Relaxed surfaces of GdTlTi2O6 (Pmc21)

Miller indices refer to the conventional cell with roughly a = 8.0 Å, b = 5.5 Å, c = 5.5 Å. A slab's termination, or an adsorbate's site, needn't be the most stable one. Unless it was free, the lattice is the bulk crystal's, which may come from another functional.

A (100) slab (4 Gd, 24 O, 8 Ti and 4 Tl atoms), relaxed in r2SCAN:
40
Lattice="5.5502 0 0 0 5.6141 0 0 0 30.9214" pbc="T T F"
Tl 4.3 5.489 7.307
O 1.834 0.084 7.779
Ti 1.406 0.141 9.413
O 5.228 1.135 9.384
O 0.157 3.965 9.472
Ti 4.318 2.857 9.79
O 2.99 4.279 10.036
O 2.618 1.528 10.092
Gd 4.126 0.222 11.49
O 4.677 2.62 11.524
Gd 1.512 3.11 11.506
O 0.958 5.449 11.553
O 2.643 1.452 13.028
O 2.974 4.244 13.004
Ti 1.31 0.154 13.395
O 5.391 1.218 13.472
O 0.182 4 13.484
Ti 4.26 2.937 13.612
O 4.106 2.805 15.444
Tl 4.108 0.059 15.452
Tl 1.441 2.866 15.473
O 1.443 5.612 15.483
Ti 1.289 0.13 17.314
O 5.367 1.192 17.443
Ti 4.24 2.961 17.531
O 0.158 4.025 17.455
O 2.575 1.436 17.922
O 2.907 4.259 17.898
Gd 4.037 0.303 19.419
O 4.591 2.641 19.373
Gd 1.423 3.029 19.435
O 0.872 5.427 19.402
O 2.932 4.335 20.834
O 2.559 1.472 20.89
Ti 1.231 0.05 21.136
O 5.392 1.158 21.455
Ti 4.143 2.949 21.513
O 0.322 3.942 21.543
O 3.717 2.892 23.147
Tl 1.25 2.681 23.618

A (100) slab (8 Gd, 48 O, 16 Ti and 8 Tl atoms), relaxed in r2SCAN:
80
Lattice="5.6141 0 0 0 11.1003 0 0 0 30.9214" pbc="T T F"
Tl 0.366 6.944 7.118
Tl 3.173 9.706 7.119
O 2.811 7.369 7.793
O 0.003 9.281 7.794
O 1.152 0.279 9.466
O 3.959 5.272 9.466
O 1.091 5.749 9.481
Ti 2.956 6.887 9.457
Ti 0.149 9.764 9.458
O 3.898 10.903 9.482
Ti 2.831 1.248 9.796
Ti 0.024 4.304 9.796
O 4.204 2.593 10.056
O 1.397 2.958 10.055
O 4.322 8.12 10.097
O 1.515 8.531 10.097
O 2.616 0.932 11.54
Gd 0.182 1.43 11.511
Gd 2.989 4.121 11.511
O 5.424 4.619 11.539
Gd 0.291 7.066 11.491
Gd 3.099 9.586 11.492
O 2.614 6.491 11.553
O 5.42 10.16 11.553
O 4.206 2.634 13.022
O 1.399 2.917 13.022
O 4.246 8.15 13.04
O 1.439 8.502 13.04
Ti 2.943 6.827 13.421
Ti 0.136 9.824 13.421
O 1.196 0.188 13.473
O 4.003 5.363 13.473
O 1.184 5.686 13.479
O 3.991 10.965 13.479
Ti 2.919 1.333 13.604
Ti 0.112 4.218 13.604
Tl 0.041 6.987 15.427
Tl 2.848 9.665 15.427
Tl 0.041 1.437 15.495
O 2.781 1.449 15.454
Tl 2.848 4.114 15.494
O 5.588 4.102 15.454
O 2.781 6.999 15.467
O 5.588 9.653 15.467
Ti 2.919 6.883 17.318
Ti 0.112 9.769 17.318
O 1.184 0.136 17.442
O 3.991 5.415 17.442
O 1.196 5.738 17.448
O 4.003 10.913 17.448
Ti 2.943 1.277 17.501
Ti 0.136 4.274 17.5
O 4.246 2.599 17.881
O 1.439 2.952 17.881
O 4.206 8.184 17.9
O 1.399 8.467 17.9
O 2.614 0.941 19.368
Gd 0.291 1.515 19.43
Gd 3.099 4.036 19.43
O 5.42 4.61 19.368
O 2.616 6.483 19.382
Gd 0.182 6.98 19.41
Gd 2.989 9.671 19.41
O 5.424 10.169 19.382
O 4.322 2.57 20.824
O 1.515 2.981 20.824
O 4.204 8.143 20.866
O 1.397 8.508 20.866
Ti 2.831 6.798 21.125
Ti 0.024 9.854 21.126
O 1.091 0.199 21.44
O 3.898 5.352 21.44
Ti 2.956 1.337 21.464
Ti 0.149 4.214 21.463
O 1.152 5.829 21.456
O 3.959 10.822 21.456
O 2.811 1.819 23.129
O 0.003 3.731 23.128
Tl 0.366 1.394 23.803
Tl 3.173 4.156 23.803
